Relaxed structures from a DFT study of these cases:
- interstitial Cl in Ru2Si (Pnma)
- Cl on Si's site in Ru2Si (Pnma)
- Cl on Ru's site in Ru2Si (Pnma)

They can include metastable forms and reference structures, such as a clean host or a free molecule. Learned potentials proposed many of the starting structures, and made any amorphous part.

A periodic cell (ClRu127Si64), relaxed in r2SCAN:
192
Lattice="0 0 -14.7835 -10.5343 -8.0128 -7.3918 -10.5343 8.0128 7.3918" pbc="T T T"
Si -11.597 -7.014 -19.206
Ru -12.29 -5 -18.009
Ru -7.035 -5.03 -17.977
Si -9.489 -5.011 -17.747
Ru -10.605 -7.013 -16.919
Ru -15.877 -2.993 -16.92
Ru -10.631 -3.009 -16.89
Ru -5.361 -2.962 -16.95
Ru -13.247 -2.996 -16.355
Ru -7.993 -3.021 -16.355
Si -12.113 -4.997 -15.509
Si -6.847 -5.015 -15.496
Si -17.369 -1.002 -15.497
Si -12.117 -1.002 -15.503
Si -6.907 -1.002 -15.517
Si -1.537 -1.002 -15.509
Ru -9.665 -5.017 -15.261
Ru -14.924 -1.002 -15.267
Ru -9.661 -1.002 -15.252
Ru -4.458 -1.002 -15.159
Ru -11.429 -7.015 -14.31
Ru -16.672 -3.016 -14.29
Ru -11.42 -3.001 -14.287
Ru -6.164 -3.005 -14.312
Si -14.218 -2.996 -14.053
Si -8.959 -3.008 -14.064
Ru -13.094 -4.997 -13.212
Ru -7.832 -5.013 -13.211
Ru -18.356 -1.002 -13.21
Ru -13.095 -1.002 -13.203
Ru -7.833 -1.002 -13.201
Ru -2.563 -1.002 -13.227
Ru -10.464 -5.006 -12.654
Ru -15.726 -1.002 -12.654
Ru -10.47 -1.002 -12.636
Ru -5.204 -1.002 -12.602
Si -11.549 -7.004 -11.807
Si -16.846 -3.012 -11.813
Si -11.602 -3.016 -11.794
Si -6.345 -3.009 -11.819
Si -16.846 1.009 -11.813
Si -11.602 1.013 -11.794
Si -6.345 1.006 -11.819
Ru -14.06 -3.012 -11.563
Ru -8.788 -3.005 -11.577
Ru -19.307 0.999 -11.571
Ru -14.06 1.009 -11.563
Ru -8.788 1.002 -11.577
Ru -3.513 0.997 -11.588
Ru -12.319 -5.03 -10.595
Ru -7.022 -5.013 -10.598
Ru -17.549 -1.002 -10.602
Ru -12.301 -1.002 -10.595
Ru -7.031 -1.002 -10.583
Ru -1.75 -1.002 -10.62
Ru -12.319 3.027 -10.595
Ru -7.022 3.009 -10.598
Si -9.471 -5.007 -10.364
Si -14.752 -1.002 -10.365
Si -9.475 -1.002 -10.352
Si -14.761 3.036 -10.384
Si -9.471 3.004 -10.364
Si -4.212 3.01 -10.386
Si -4.187 -1.002 -10.322
Ru -10.599 -7.006 -9.511
Ru -15.875 -3.01 -9.518
Ru -10.612 -3.009 -9.521
Ru -5.347 -3.025 -9.539
Ru -15.875 1.007 -9.518
Ru -10.612 1.006 -9.521
Ru -5.347 1.022 -9.539
Ru -10.599 5.003 -9.511
Ru -13.239 -3.003 -8.956
Ru -7.97 -2.989 -8.968
Ru -18.509 0.991 -8.951
Ru -13.239 1 -8.956
Ru -7.97 0.986 -8.968
Ru -2.695 1.026 -9.005
Ru -13.246 5.031 -8.952
Ru -7.966 5.008 -8.953
Si -1.554 -1.002 -8.174
Si -12.092 -5.003 -8.118
Si -6.853 -4.992 -8.101
Si -17.366 -1.002 -8.111
Si -12.098 -1.002 -8.107
Si -6.809 -1.002 -8.074
Si -12.092 3 -8.118
Si -6.853 2.989 -8.101
Ru -9.641 -5.004 -7.877
Ru -14.919 -1.002 -7.883
Ru -9.651 -1.002 -7.873
Ru -4.356 -1.002 -7.943
Ru -14.927 3.012 -7.901
Ru -9.641 3.001 -7.877
Ru -4.395 3.041 -7.901
Ru -9.638 7.011 -7.879
Ru -11.411 -7.01 -6.91
Ru -16.675 -3.005 -6.904
Ru -11.396 -3.01 -6.901
Ru -6.145 -3.042 -6.914
Ru -16.675 1.002 -6.904
Ru -11.396 1.007 -6.901
Ru -6.145 1.039 -6.914
Ru -11.411 5.007 -6.91
Si -3.641 1.075 -6.782
Si -14.226 -3.008 -6.678
Si -8.93 -3.003 -6.687
Si -19.501 0.994 -6.664
Si -14.226 1.005 -6.678
Si -8.93 1 -6.687
Si -14.231 4.99 -6.67
Si -8.962 5.011 -6.667
Ru -2.519 -1.002 -5.876
Ru -13.097 -5.004 -5.834
Ru -7.836 -5.015 -5.809
Ru -18.35 -1.002 -5.824
Ru -13.085 -1.002 -5.829
Ru -7.799 -1.002 -5.789
Ru -13.097 3.001 -5.834
Ru -7.836 3.011 -5.809
Ru -10.468 -5.029 -5.267
Ru -15.722 -1.002 -5.263
Ru -10.439 -1.002 -5.269
Ru -15.732 3.013 -5.277
Ru -10.468 3.026 -5.267
Ru -5.199 2.963 -5.268
Ru -10.458 7.011 -5.27
Cl -4.607 -1.002 -5.043
Si -16.858 -3.007 -4.423
Si -11.59 -3.001 -4.424
Si -6.493 -3.048 -4.427
Si -16.858 1.003 -4.423
Si -11.59 0.998 -4.424
Si -6.493 1.044 -4.427
Si -11.597 5.01 -4.423
Ru -14.046 -3.004 -4.189
Ru -8.872 -3.013 -4.191
Ru -19.313 1 -4.178
Ru -14.046 1.001 -4.189
Ru -8.872 1.01 -4.191
Ru -3.472 0.964 -4.197
Ru -14.047 5.013 -4.196
Ru -8.773 5.011 -4.179
Ru -17.559 -1.002 -3.213
Ru -12.278 -1.002 -3.221
Ru -7.092 -1.002 -3.228
Ru -1.682 -1.002 -3.215
Ru -12.29 2.997 -3.225
Ru -7.035 3.027 -3.193
Si -14.732 -1.002 -2.975
Si -14.746 3 -2.994
Si -9.489 3.008 -2.963
Si -4.227 2.974 -2.992
Si -9.472 7.011 -2.984
Si -9.478 -1.002 -2.941
Si -3.996 -1.002 -2.643
Ru -5.361 0.958 -2.166
Ru -15.877 0.989 -2.137
Ru -10.631 1.006 -2.107
Ru -10.605 5.009 -2.135
Ru -18.5 1.001 -1.561
Ru -13.247 0.993 -1.571
Ru -7.993 1.018 -1.572
Ru -2.712 0.979 -1.56
Ru -13.229 4.983 -1.613
Ru -7.974 5.019 -1.559
Si -12.113 2.993 -0.726
Si -6.847 3.011 -0.712
Ru -14.929 2.968 -0.509
Ru -9.665 3.014 -0.477
Ru -4.393 2.998 -0.509
Ru -9.648 7.011 -0.499
Ru -16.672 1.012 0.494
Ru -11.42 0.998 0.497
Ru -6.164 1.001 0.472
Ru -11.429 5.012 0.474
Si -14.175 4.935 0.61
Si -19.496 0.998 0.725
Si -14.218 0.992 0.73
Si -8.959 1.005 0.72
Si -3.697 1.02 0.722
Si -8.967 5.015 0.728
Ru -13.094 2.994 1.571
Ru -7.832 3.01 1.572
Ru -15.733 3.047 2.124
Ru -10.464 3.003 2.13
Ru -5.197 2.997 2.115
Ru -10.438 7.011 2.1
Si -11.549 5.001 2.977
Ru -14.006 5.046 3.195
Ru -8.778 5.009 3.213
Si -9.476 7.011 4.414

A periodic cell (ClRu127Si64), relaxed in r2SCAN:
192
Lattice="0 0 -14.7835 -10.5343 -8.0128 -7.3918 -10.5343 8.0128 7.3918" pbc="T T T"
Si -11.607 -7.005 -19.214
Ru -12.286 -5.005 -17.997
Ru -7.017 -5.025 -18.003
Si -9.479 -5.011 -17.752
Ru -5.292 -3.005 -17.04
Ru -10.616 -7.012 -16.922
Ru -15.856 -3.005 -16.906
Ru -10.605 -3.005 -16.896
Ru -7.952 -3.005 -16.385
Ru -13.237 -3.005 -16.346
Si -12.106 -4.993 -15.51
Si -6.856 -5.021 -15.511
Si -17.367 -0.98 -15.494
Si -12.106 -1.016 -15.51
Si -6.856 -0.988 -15.511
Si -1.536 -0.973 -15.509
Ru -9.652 -5.011 -15.268
Ru -14.924 -1.003 -15.266
Ru -9.652 -0.999 -15.268
Ru -4.406 -1.003 -15.297
Ru -11.415 -7.005 -14.322
Ru -16.682 -3.005 -14.302
Ru -11.393 -3.005 -14.284
Ru -6.158 -3.005 -14.349
Si -14.228 -3.005 -14.062
Si -8.939 -3.005 -14.086
Ru -13.089 -4.998 -13.221
Ru -7.827 -5.002 -13.214
Ru -18.356 -0.997 -13.21
Ru -13.089 -1.011 -13.221
Ru -7.827 -1.007 -13.214
Ru -2.562 -1.002 -13.233
Ru -10.464 -5.033 -12.653
Ru -15.73 -1.014 -12.651
Ru -10.464 -0.977 -12.653
Ru -5.197 -1.008 -12.666
Si -11.64 -7.032 -11.804
Si -16.874 -3.005 -11.814
Si -11.577 -3.005 -11.81
Si -6.346 -3.005 -11.849
Si -16.851 0.988 -11.794
Si -11.64 1.022 -11.804
Si -6.305 1.004 -11.793
Ru -14.034 -3.005 -11.577
Ru -8.798 -3.005 -11.578
Ru -19.306 1.011 -11.578
Ru -14.074 0.972 -11.585
Ru -8.751 0.998 -11.566
Ru -3.523 0.997 -11.581
Ru -12.283 -5.01 -10.603
Ru -7.016 -5.001 -10.605
Ru -17.583 -1.017 -10.606
Ru -12.283 -1 -10.603
Ru -7.016 -1.009 -10.605
Ru -1.76 -0.997 -10.619
Ru -7.006 3.009 -10.594
Ru -12.326 3.052 -10.59
Si -9.477 -5.016 -10.366
Si -14.734 -1.027 -10.356
Si -9.477 -0.993 -10.366
Si -4.219 -1.003 -10.379
Si -9.445 3.007 -10.362
Si -4.203 3 -10.362
Si -14.881 2.815 -10.329
Ru -10.619 -7.045 -9.536
Ru -15.886 -3.005 -9.517
Ru -10.613 -3.005 -9.52
Ru -5.347 -3.005 -9.537
Ru -15.922 0.905 -9.479
Ru -10.619 1.035 -9.536
Ru -5.338 1 -9.511
Ru -10.588 5.008 -9.474
Ru -13.25 -3.005 -8.963
Ru -7.977 -3.005 -8.963
Ru -18.53 0.993 -8.956
Ru -13.255 0.991 -8.972
Ru -7.968 0.995 -8.954
Ru -2.701 1.007 -8.969
Ru -7.953 5.008 -8.948
Ru -13.195 5.008 -8.815
Si -12.122 -5.002 -8.116
Si -6.846 -4.993 -8.113
Si -17.388 -1.008 -8.111
Si -12.122 -1.008 -8.116
Si -6.846 -1.016 -8.113
Si -1.572 -1.014 -8.142
Si -12.071 2.976 -8.117
Si -6.832 2.983 -8.102
Ru -9.671 -5.018 -7.895
Ru -14.919 -1.016 -7.855
Ru -9.671 -0.991 -7.895
Ru -4.389 -0.998 -7.896
Ru -14.94 3.006 -7.905
Ru -9.634 3 -7.87
Ru -4.39 3.006 -7.875
Ru -9.634 7.016 -7.87
Ru -11.414 -7.002 -6.916
Ru -16.681 -3.005 -6.906
Ru -11.423 -3.005 -6.905
Ru -6.091 -3.005 -6.916
Ru -16.69 1 -6.894
Ru -11.414 0.993 -6.916
Ru -6.131 0.966 -6.872
Ru -11.366 5.008 -6.861
Si -14.216 -3.005 -6.654
Si -8.98 -3.005 -6.691
Si -19.493 1.001 -6.659
Si -14.228 1.011 -6.684
Si -8.964 0.995 -6.666
Si -3.683 1.014 -6.689
Si -8.924 5.008 -6.676
Si -14.287 5.008 -6.625
Ru -2.56 -0.946 -5.86
Ru -13.092 -5.016 -5.821
Ru -7.838 -4.988 -5.835
Ru -18.354 -1.002 -5.823
Ru -13.092 -0.993 -5.821
Ru -7.838 -1.021 -5.835
Ru -13.096 3.005 -5.841
Ru -7.822 3 -5.819
Ru -10.463 -5.009 -5.268
Ru -15.72 -1.003 -5.263
Ru -10.463 -1 -5.268
Ru -5.186 -1.013 -5.268
Ru -15.732 3.011 -5.274
Ru -10.462 2.988 -5.268
Ru -5.196 3.017 -5.259
Ru -10.462 7.028 -5.268
Si -6.464 -3.005 -4.489
Si -16.808 -3.005 -4.407
Si -11.581 -3.005 -4.41
Si -16.84 0.999 -4.402
Si -11.607 0.995 -4.431
Si -6.317 1.015 -4.403
Si -11.582 5.008 -4.401
Ru -14.038 -3.005 -4.176
Ru -8.833 -3.005 -4.188
Ru -19.285 1.005 -4.174
Ru -14.057 1.007 -4.189
Ru -8.772 0.992 -4.187
Ru -3.54 1.031 -4.193
Ru -14.04 5.008 -4.187
Ru -8.805 5.008 -4.192
Ru -17.541 -1.005 -3.203
Ru -12.286 -1.004 -3.214
Ru -7.017 -0.985 -3.219
Ru -1.792 -1.049 -3.198
Ru -12.294 3.001 -3.228
Ru -7.049 3.02 -3.214
Si -14.737 -0.997 -2.97
Si -9.479 -0.998 -2.969
Si -14.753 3.007 -2.988
Si -9.496 2.999 -2.983
Si -4.2 3.03 -2.964
Si -9.496 7.017 -2.983
Si -4.347 -0.812 -2.938
Ru -15.872 1.003 -2.12
Ru -10.616 1.002 -2.139
Ru -5.388 1.098 -2.087
Ru -10.612 5.008 -2.118
Ru -18.503 1.008 -1.562
Ru -13.235 0.996 -1.577
Ru -7.996 1.011 -1.564
Ru -2.72 1.012 -1.58
Ru -13.252 5.008 -1.603
Ru -7.982 5.008 -1.565
Si -12.106 3.017 -0.75
Si -6.853 3.011 -0.719
Ru -14.923 3.001 -0.504
Ru -9.657 3.008 -0.487
Ru -4.385 3.019 -0.463
Ru -9.657 7.008 -0.487
Ru -16.665 1.037 0.52
Ru -11.415 0.995 0.461
Ru -6.156 1.004 0.497
Ru -11.472 5.008 0.509
Si -19.498 1.008 0.726
Si -14.217 0.989 0.703
Si -8.958 1.002 0.733
Si -3.694 0.992 0.708
Si -14.156 5.008 0.68
Si -8.987 5.008 0.727
Ru -13.094 2.949 1.532
Ru -7.82 3.005 1.569
Ru -10.447 2.941 2.11
Ru -15.721 3.016 2.124
Ru -5.185 3.006 2.129
Ru -10.447 7.075 2.11
Si -11.165 5.008 2.974
Ru -8.747 5.008 3.216
Cl -13.597 5.008 3.648
Si -9.445 7.009 4.421
